Relaxed surfaces of Sc5Sb4Se (Immm)

Miller indices refer to the conventional cell with roughly a = 4.1 Å, b = 5.8 Å, c = 20.6 Å. A slab's termination, or an adsorbate's site, needn't be the most stable one. Unless it was free, the lattice is the bulk crystal's, which may come from another functional.

A (105) slab (12 Sb, 15 Sc and 3 Se atoms), relaxed in RPBE:
30
Lattice="5.8801 0 0 -2.94 14.6655 0 0 0 20.8986" pbc="T T F"
Sb 0 0.122 7.301
Sb 2.94 3.035 7.339
Sb 2.94 8.8 7.322
Sb 0 11.738 7.306
Sc 2.94 0.051 7.54
Sc 2.94 11.802 7.568
Se 0 5.887 7.652
Sc 2.94 5.911 7.74
Sc 0 8.77 7.671
Sc 0 3.053 7.783
Sc 0 0.129 10.396
Sb 2.94 0.072 10.363
Se 0 2.993 10.449
Sc 2.94 2.993 10.449
Sc 0 11.776 10.421
Sb 2.94 11.83 10.405
Sc 0 5.858 10.503
Sb 2.94 5.915 10.535
Sb 0 8.822 10.493
Sc 2.94 8.876 10.478
Sc 0 2.933 13.116
Se 0 0.099 13.247
Sc 2.94 0.076 13.158
Sc 2.94 11.882 13.227
Sc 0 8.85 13.331
Sc 2.94 5.936 13.358
Sb 2.94 2.952 13.56
Sb 0 5.865 13.597
Sb 2.94 8.914 13.593
Sb 0 11.852 13.576

A (105) slab with O added as an adsorbate (1 O, 24 Sb, 30 Sc and 6 Se atoms), relaxed in RPBE with the first 40 atoms held:
61
Lattice="11.7602 0 0 -2.94 14.6655 0 0 0 20.8986" pbc="T T F"
Sb 0 0.122 6.051
Sb 5.88 0.122 6.051
Sb 2.94 3.035 6.089
Sb 8.82 3.035 6.089
Sb 2.94 8.8 6.072
Sb 8.82 8.8 6.072
Sb 0 11.738 6.056
Sb 5.88 11.738 6.056
Sc 2.94 0.051 6.29
Sc 8.82 0.051 6.29
Sc 2.94 11.802 6.318
Sc 8.82 11.802 6.318
Se 0 5.887 6.402
Se 5.88 5.887 6.402
Sc 0 8.77 6.421
Sc 5.88 8.77 6.421
Sc 0 3.053 6.533
Sc 5.88 3.053 6.533
Sc 2.94 5.911 6.49
Sc 8.82 5.911 6.49
Sc 0 0.129 9.146
Sb 2.94 0.072 9.113
Sc 5.88 0.129 9.146
Sb 8.82 0.072 9.113
Se 0 2.993 9.199
Sc 2.94 2.993 9.199
Se 5.88 2.993 9.199
Sc 8.82 2.993 9.199
Sb 0 8.822 9.243
Sb 5.88 8.822 9.243
Sc 2.94 8.876 9.228
Sc 8.82 8.876 9.228
Sc 0 11.776 9.171
Sb 2.94 11.83 9.155
Sc 5.88 11.776 9.171
Sb 8.82 11.83 9.155
Sc 0 5.858 9.253
Sb 2.94 5.915 9.285
Sc 5.88 5.858 9.253
Sb 8.82 5.915 9.285
Se 6.217 0.446 11.777
Sc 8.94 0.135 11.912
Sc 0.046 2.856 11.875
Sc 5.918 3.099 11.862
Se 11.659 0.057 11.973
Sc 8.557 11.875 11.97
Sc 2.943 5.778 12.124
Sc 8.817 5.958 12.113
Sc -0.021 8.686 12.081
Sc 5.841 8.902 12.092
Sb -0.361 11.556 12.076
Sb 2.992 2.763 12.288
Sb 8.876 3.017 12.287
Sb 8.767 8.895 12.344
Sc 2.647 11.74 12.261
Sb 5.682 11.881 12.312
Sc 0.747 14.317 12.289
Sb 0.004 5.753 12.351
Sb 5.875 5.947 12.351
Sb 2.903 8.757 12.372
O 1.814 13.132 13.326

A (105) slab with O added as an adsorbate (1 O, 24 Sb, 30 Sc and 6 Se atoms), relaxed in RPBE with the first 40 atoms held:
61
Lattice="11.7602 0 0 -2.94 14.6655 0 0 0 20.8986" pbc="T T F"
Sb 0 0.122 6.051
Sb 5.88 0.122 6.051
Sb 2.94 3.035 6.089
Sb 8.82 3.035 6.089
Sb 2.94 8.8 6.072
Sb 8.82 8.8 6.072
Sb 0 11.738 6.056
Sb 5.88 11.738 6.056
Sc 2.94 0.051 6.29
Sc 8.82 0.051 6.29
Sc 2.94 11.802 6.318
Sc 8.82 11.802 6.318
Se 0 5.887 6.402
Se 5.88 5.887 6.402
Sc 0 8.77 6.421
Sc 5.88 8.77 6.421
Sc 0 3.053 6.533
Sc 5.88 3.053 6.533
Sc 2.94 5.911 6.49
Sc 8.82 5.911 6.49
Sc 0 0.129 9.146
Sb 2.94 0.072 9.113
Sc 5.88 0.129 9.146
Sb 8.82 0.072 9.113
Se 0 2.993 9.199
Sc 2.94 2.993 9.199
Se 5.88 2.993 9.199
Sc 8.82 2.993 9.199
Sb 0 8.822 9.243
Sb 5.88 8.822 9.243
Sc 2.94 8.876 9.228
Sc 8.82 8.876 9.228
Sc 0 11.776 9.171
Sb 2.94 11.83 9.155
Sc 5.88 11.776 9.171
Sb 8.82 11.83 9.155
Sc 0 5.858 9.253
Sb 2.94 5.915 9.285
Sc 5.88 5.858 9.253
Sb 8.82 5.915 9.285
Sc 8.871 0.169 11.903
Se 6.094 0.31 11.896
Sc 0.038 2.857 11.859
Sc 5.921 3.054 11.856
Se 11.685 0.092 12.015
Sc 8.43 12.052 11.951
Sc 0.468 14.544 11.977
Sc 3.006 5.843 12.112
Sc 8.876 5.989 12.102
Sc 0.182 8.55 12.066
Sc 5.951 8.921 12.074
Sc 2.639 11.868 12.061
Sb 2.993 2.844 12.302
Sb 8.862 3.033 12.292
Sb 8.931 9.024 12.315
Sb 0.054 5.716 12.39
Sb 5.939 5.956 12.36
Sb 3.023 8.873 12.354
Sb -0.535 11.352 12.412
Sb 5.621 11.908 12.352
O 1.14 12.921 12.886

A (105) slab (24 Sb, 30 Sc and 6 Se atoms), relaxed in RPBE with the first 40 atoms held:
60
Lattice="11.7602 0 0 -2.94 14.6655 0 0 0 20.8986" pbc="T T F"
Sb 0 0.122 6.051
Sb 5.88 0.122 6.051
Sb 2.94 3.035 6.089
Sb 8.82 3.035 6.089
Sb 2.94 8.8 6.072
Sb 8.82 8.8 6.072
Sb 0 11.738 6.056
Sb 5.88 11.738 6.056
Sc 2.94 0.051 6.29
Sc 8.82 0.051 6.29
Sc 2.94 11.802 6.318
Sc 8.82 11.802 6.318
Se 0 5.887 6.402
Se 5.88 5.887 6.402
Sc 0 8.77 6.421
Sc 5.88 8.77 6.421
Sc 0 3.053 6.533
Sc 5.88 3.053 6.533
Sc 2.94 5.911 6.49
Sc 8.82 5.911 6.49
Sc 0 0.129 9.146
Sb 2.94 0.072 9.113
Sc 5.88 0.129 9.146
Sb 8.82 0.072 9.113
Se 0 2.993 9.199
Sc 2.94 2.993 9.199
Se 5.88 2.993 9.199
Sc 8.82 2.993 9.199
Sb 0 8.822 9.243
Sb 5.88 8.822 9.243
Sc 2.94 8.876 9.228
Sc 8.82 8.876 9.228
Sc 0 11.776 9.171
Sb 2.94 11.83 9.155
Sc 5.88 11.776 9.171
Sb 8.82 11.83 9.155
Sc 0 5.858 9.253
Sb 2.94 5.915 9.285
Sc 5.88 5.858 9.253
Sb 8.82 5.915 9.285
Sc 2.944 0.074 11.908
Sc 8.826 0.075 11.909
Sc 0.002 2.934 11.866
Sc 5.883 2.933 11.865
Se 0.003 0.1 11.998
Se 5.885 0.099 11.997
Sc 2.943 11.88 11.978
Sc 8.822 11.879 11.979
Sc 2.941 5.936 12.109
Sc 8.821 5.936 12.109
Sc 0.002 8.85 12.082
Sc 5.881 8.85 12.083
Sb 2.943 2.951 12.306
Sb 8.822 2.952 12.307
Sb 0.001 5.865 12.349
Sb 5.881 5.866 12.349
Sb 2.941 8.914 12.343
Sb 8.822 8.913 12.344
Sb 0.003 11.853 12.333
Sb 5.882 11.853 12.333
